Relaxed structures from a DFT study of CCHCHCHCC adsorbed on Si-terminated TiSi(210) (axes b < c < a)

They can include metastable forms and reference structures, such as a clean host or a free molecule. Learned potentials proposed many of the starting structures, and made any amorphous part.

A slab (C6H3Si32Ti32), relaxed in rev-vdW-DF2 with the first 36 atoms held:
73
Lattice="10.9641 0 0 -4.5495 8.8918 0 0 0 25" pbc="T T F"
Si -0.157 1.901 6
Si 4.657 3.206 6
Si -2.432 6.347 6
Si 2.382 7.652 6
Ti 2.087 3.151 6.142
Ti 6.984 4.295 6.142
Ti -0.188 7.597 6.142
Ti 4.709 8.741 6.142
Ti 1.447 0.019 6.636
Ti 6.344 1.162 6.636
Ti -0.828 4.465 6.636
Ti 4.069 5.608 6.636
Si 3.774 1.107 6.778
Si 8.588 2.413 6.778
Si 1.499 5.553 6.778
Si 6.313 6.859 6.778
Si 8.401 0.67 8.426
Si 2.251 1.975 8.426
Si 6.126 5.116 8.426
Si -0.024 6.421 8.426
Ti -0.319 1.92 8.568
Ti 4.578 3.064 8.568
Ti -2.594 6.366 8.568
Ti 2.303 7.51 8.568
Ti 7.73 3.234 9.062
Ti 1.663 4.377 9.062
Ti 5.455 7.68 9.062
Ti -0.612 8.823 9.062
Si 6.182 1.181 9.204
Si -0.907 4.322 9.204
Si 3.907 5.627 9.204
Si -3.182 8.768 9.204
Si -0.155 0.744 10.852
Si 3.72 3.885 10.852
Si -2.43 5.19 10.852
Si 1.445 8.331 10.852
Ti 8.239 0.687 11.03
Ti 2.15 1.857 11.041
Ti 5.955 5.14 11.02
Ti -0.11 6.272 11.029
Ti 5.318 2.007 11.501
Ti -0.749 3.159 11.491
Ti 3.063 6.448 11.497
Si 7.617 3.127 11.597
Ti -3.008 7.576 11.576
Si -0.764 8.84 11.554
Si 1.501 4.39 11.688
Si 5.37 7.56 11.681
Ti -2.522 5.07 13.348
Si -0.896 7.255 13.34
Ti 1.325 8.402 13.34
Ti 3.585 3.915 13.36
Si 6.139 3.892 13.428
Si 3.846 8.348 13.445
Ti -0.262 0.583 13.483
Si 1.278 2.754 13.55
Ti 2.995 0.89 13.698
Ti 7.839 1.891 13.726
Ti 0.486 5.293 13.944
Ti 5.612 6.34 13.954
Si -0.988 3.102 14.143
Si 5.257 1.858 14.213
Si 2.928 6.283 14.185
Si -3.065 7.8 14.305
C -1.191 5.84 14.899
C 6.128 8.18 15.046
C -2.498 6.245 15.281
C 7.432 5.508 15.93
C 5.634 7.31 16.029
H 7.676 4.508 16.308
C 6.144 6.002 16.284
H 4.714 7.586 16.563
H 5.531 5.341 16.899

A slab (C6H3Si32Ti32), relaxed in rev-vdW-DF2 with the first 36 atoms held:
73
Lattice="10.9641 0 0 -4.5495 8.8918 0 0 0 25" pbc="T T F"
Si -0.157 1.901 6
Si 4.657 3.206 6
Si -2.432 6.347 6
Si 2.382 7.652 6
Ti 2.087 3.151 6.142
Ti 6.984 4.295 6.142
Ti -0.188 7.597 6.142
Ti 4.709 8.741 6.142
Ti 1.447 0.019 6.636
Ti 6.344 1.162 6.636
Ti -0.828 4.465 6.636
Ti 4.069 5.608 6.636
Si 3.774 1.107 6.778
Si 8.588 2.413 6.778
Si 1.499 5.553 6.778
Si 6.313 6.859 6.778
Si 8.401 0.67 8.426
Si 2.251 1.975 8.426
Si 6.126 5.116 8.426
Si -0.024 6.421 8.426
Ti -0.319 1.92 8.568
Ti 4.578 3.064 8.568
Ti -2.594 6.366 8.568
Ti 2.303 7.51 8.568
Ti 7.73 3.234 9.062
Ti 1.663 4.377 9.062
Ti 5.455 7.68 9.062
Ti -0.612 8.823 9.062
Si 6.182 1.181 9.204
Si -0.907 4.322 9.204
Si 3.907 5.627 9.204
Si -3.182 8.768 9.204
Si -0.155 0.744 10.852
Si 3.72 3.885 10.852
Si -2.43 5.19 10.852
Si 1.445 8.331 10.852
Ti 8.236 0.699 11.017
Ti 2.168 1.828 11.04
Ti 5.956 5.132 11.042
Ti -0.092 6.272 11.013
Ti 5.324 2.004 11.504
Ti -0.741 3.144 11.502
Ti 3.037 6.426 11.471
Ti -3.018 7.587 11.537
Si 7.636 3.122 11.633
Si 1.514 4.346 11.615
Si -0.765 8.806 11.607
Si 5.38 7.543 11.69
Ti 1.279 8.385 13.348
Si 3.776 8.371 13.309
Ti -0.233 0.621 13.403
Si 6.164 3.918 13.446
Ti 3.582 3.956 13.365
Ti -2.485 5.123 13.386
Si -0.942 7.2 13.434
Si 1.309 2.747 13.525
Ti 0.67 5.305 13.741
Ti 2.99 0.873 13.768
Ti 7.961 1.897 13.859
Ti 5.561 6.431 14.072
Si 5.262 1.874 14.199
Si -0.904 3.308 14.162
Si 2.91 6.319 14.18
Si -3.123 7.836 14.33
C 9.124 0.628 14.829
C 7.582 6.156 14.982
C 5.427 8.497 15.227
C 6.74 5.627 15.982
C 5.073 7.537 16.203
H 6.879 4.582 16.288
C 5.616 6.267 16.523
H 4.12 7.745 16.704
H 5.004 5.674 17.208

A slab (C6H3Si32Ti32), relaxed in rev-vdW-DF2 with the first 36 atoms held:
73
Lattice="10.9641 0 0 -4.5495 8.8918 0 0 0 25" pbc="T T F"
Si -0.157 1.901 6
Si 4.657 3.206 6
Si -2.432 6.347 6
Si 2.382 7.652 6
Ti 2.087 3.151 6.142
Ti 6.984 4.295 6.142
Ti -0.188 7.597 6.142
Ti 4.709 8.741 6.142
Ti 1.447 0.019 6.636
Ti 6.344 1.162 6.636
Ti -0.828 4.465 6.636
Ti 4.069 5.608 6.636
Si 3.774 1.107 6.778
Si 8.588 2.413 6.778
Si 1.499 5.553 6.778
Si 6.313 6.859 6.778
Si 8.401 0.67 8.426
Si 2.251 1.975 8.426
Si 6.126 5.116 8.426
Si -0.024 6.421 8.426
Ti -0.319 1.92 8.568
Ti 4.578 3.064 8.568
Ti -2.594 6.366 8.568
Ti 2.303 7.51 8.568
Ti 7.73 3.234 9.062
Ti 1.663 4.377 9.062
Ti 5.455 7.68 9.062
Ti -0.612 8.823 9.062
Si 6.182 1.181 9.204
Si -0.907 4.322 9.204
Si 3.907 5.627 9.204
Si -3.182 8.768 9.204
Si -0.155 0.744 10.852
Si 3.72 3.885 10.852
Si -2.43 5.19 10.852
Si 1.445 8.331 10.852
Ti 8.224 0.674 11.016
Ti 2.167 1.819 11.022
Ti 5.97 5.201 10.967
Ti -0.099 6.262 11.028
Ti -0.745 3.125 11.497
Ti 3.034 6.435 11.501
Ti -3.029 7.604 11.5
Ti 5.312 1.984 11.569
Si 7.634 3.109 11.574
Si 1.502 4.334 11.604
Si 5.338 7.58 11.638
Si -0.76 8.788 11.653
Si 6.005 4.005 13.115
Ti 3.498 3.958 13.328
Ti -0.224 0.607 13.353
Si -1.032 7.074 13.444
Si 1.307 2.684 13.501
Ti 8.375 4.982 13.506
Si 3.901 8.347 13.462
Ti 1.238 8.408 13.501
Ti 7.817 1.951 13.778
Ti 0.648 5.23 13.755
Ti 5.563 6.332 13.812
Ti 2.973 0.74 13.885
Si -0.88 3.126 14.183
Si 2.934 6.296 14.184
Si -3.232 7.611 14.19
Si 5.078 2.102 14.304
C 7.149 3.913 14.729
C 4.522 0.412 15.09
C 6.536 2.771 15.351
C 1.009 8.74 15.872
C 7.248 1.788 16.096
C 6.81 0.439 16.213
H 0.819 7.764 16.342
H 8.175 2.058 16.613
H 2.949 8.667 16.747

A slab (C6H3Si32Ti32), relaxed in rev-vdW-DF2 with the first 36 atoms held:
73
Lattice="10.9641 0 0 -4.5495 8.8918 0 0 0 25" pbc="T T F"
Si -0.157 1.901 6
Si 4.657 3.206 6
Si -2.432 6.347 6
Si 2.382 7.652 6
Ti 2.087 3.151 6.142
Ti 6.984 4.295 6.142
Ti -0.188 7.597 6.142
Ti 4.709 8.741 6.142
Ti 1.447 0.019 6.636
Ti 6.344 1.162 6.636
Ti -0.828 4.465 6.636
Ti 4.069 5.608 6.636
Si 3.774 1.107 6.778
Si 8.588 2.413 6.778
Si 1.499 5.553 6.778
Si 6.313 6.859 6.778
Si 8.401 0.67 8.426
Si 2.251 1.975 8.426
Si 6.126 5.116 8.426
Si -0.024 6.421 8.426
Ti -0.319 1.92 8.568
Ti 4.578 3.064 8.568
Ti -2.594 6.366 8.568
Ti 2.303 7.51 8.568
Ti 7.73 3.234 9.062
Ti 1.663 4.377 9.062
Ti 5.455 7.68 9.062
Ti -0.612 8.823 9.062
Si 6.182 1.181 9.204
Si -0.907 4.322 9.204
Si 3.907 5.627 9.204
Si -3.182 8.768 9.204
Si -0.155 0.744 10.852
Si 3.72 3.885 10.852
Si -2.43 5.19 10.852
Si 1.445 8.331 10.852
Ti 2.171 1.824 11.031
Ti 5.961 5.14 11.012
Ti -0.102 6.268 11.02
Ti 8.225 0.68 11.081
Ti 5.322 1.994 11.505
Ti -0.748 3.15 11.5
Ti 3.039 6.466 11.519
Ti -3.021 7.585 11.508
Si 7.633 3.123 11.638
Si 1.522 4.343 11.605
Si 5.342 7.578 11.605
Si -0.772 8.804 11.646
Ti -0.168 0.585 13.353
Si 1.279 2.7 13.433
Ti 3.56 3.926 13.405
Ti -2.452 5.069 13.352
Si -0.988 7.107 13.431
Ti 1.268 8.335 13.382
Si 6.22 4.045 13.453
Ti 0.672 5.248 13.749
Si 3.959 8.383 13.66
Ti 5.569 6.41 13.763
Ti 2.961 0.748 13.925
Ti 7.815 1.925 13.881
Si 5.215 2.035 14.056
Si -0.917 3.169 14.193
Si 2.96 6.258 14.18
Si -3.192 7.563 14.214
C 7.284 0.164 14.872
C 3.642 2.583 14.951
C 6.07 0.716 15.241
C 4.98 0.025 15.875
C 3.148 1.78 15.992
H 0.683 7.915 16.244
C 3.689 0.504 16.272
H 2.224 2.068 16.51
H -1.415 8.737 16.943
